Relaxed surfaces of AuGd3O6 (P-1)

Miller indices refer to the conventional cell with roughly a = 3.7 Å, b = 5.6 Å, c = 7.1 Å, alpha = 90.5°, beta = 102.9°, gamma = 91.1°. A slab's termination, or an adsorbate's site, needn't be the most stable one. Unless it was free, the lattice is the bulk crystal's, which may come from another functional.

A (110) slab (8 Au, 24 Gd and 48 O atoms), relaxed in r2SCAN:
80
Lattice="7.0621 0 0 -1.7173 13.1314 0 0 0 26.5236" pbc="T T F"
O -0.048 4.533 7.714
O -0.907 11.099 7.714
O 2.183 1.553 8.012
O 1.324 8.118 8.012
O 4.586 5.64 8.323
O 3.727 12.206 8.323
Gd 0.606 0.062 8.513
Gd -0.252 6.628 8.513
Au 5.417 3.832 8.677
Au 4.558 10.398 8.677
Gd 1.722 3.595 8.787
Gd 0.863 10.161 8.787
Gd 4.092 0.773 8.963
Gd 3.234 7.338 8.963
O 6.368 2.062 9.085
O 5.509 8.628 9.085
O 1.67 5.867 9.554
O 0.812 12.433 9.554
O 3.836 3.082 9.693
O 2.977 9.648 9.693
O 6.208 6.366 10.755
O 5.349 12.932 10.755
O 1.312 3.438 10.956
O 0.453 10.004 10.956
O 4.536 0.8 11.278
O 3.677 7.366 11.278
Gd 6.758 1.995 11.487
Gd 5.9 8.561 11.487
Au 4.624 5.63 11.734
Au 3.765 12.196 11.734
Gd 1.096 5.641 11.765
Gd 0.238 12.207 11.765
Gd 3.301 2.701 11.963
Gd 2.442 9.267 11.963
O 5.55 3.903 12.2
O 4.691 10.469 12.2
O 1.68 1.248 12.53
O 0.821 7.814 12.53
O 3.062 4.91 12.748
O 2.204 11.476 12.748
O 6.221 1.667 13.776
O 5.362 8.233 13.776
O 0.541 5.329 13.994
O -0.318 11.895 13.994
O 3.733 2.674 14.324
O 2.875 9.24 14.324
Gd 5.983 3.876 14.56
Gd 5.124 10.441 14.56
Gd 1.125 0.936 14.759
Au 4.659 0.947 14.79
Gd 0.266 7.502 14.759
Au 3.801 7.513 14.79
Gd 2.525 4.582 15.036
Gd 1.666 11.147 15.036
O 4.747 5.777 15.246
O 3.889 12.342 15.246
O 0.909 3.139 15.567
O 0.05 9.705 15.567
O 3.075 0.211 15.769
O 2.217 6.777 15.769
O 5.448 3.495 16.831
O 4.589 10.06 16.831
O 0.551 0.71 16.969
O -0.308 7.275 16.969
O 2.915 4.515 17.438
O 2.057 11.081 17.438
Gd 5.191 5.804 17.56
Gd 4.332 12.37 17.56
Gd 0.499 2.982 17.736
Gd -0.36 9.548 17.737
Au 3.867 2.745 17.847
Au 3.008 9.31 17.847
Gd 1.615 6.515 18.01
Gd 0.756 13.081 18.01
O 4.697 0.937 18.2
O 3.839 7.502 18.2
O 0.038 5.024 18.512
O -0.82 11.59 18.512
O 2.269 2.044 18.81
O 1.411 8.61 18.81
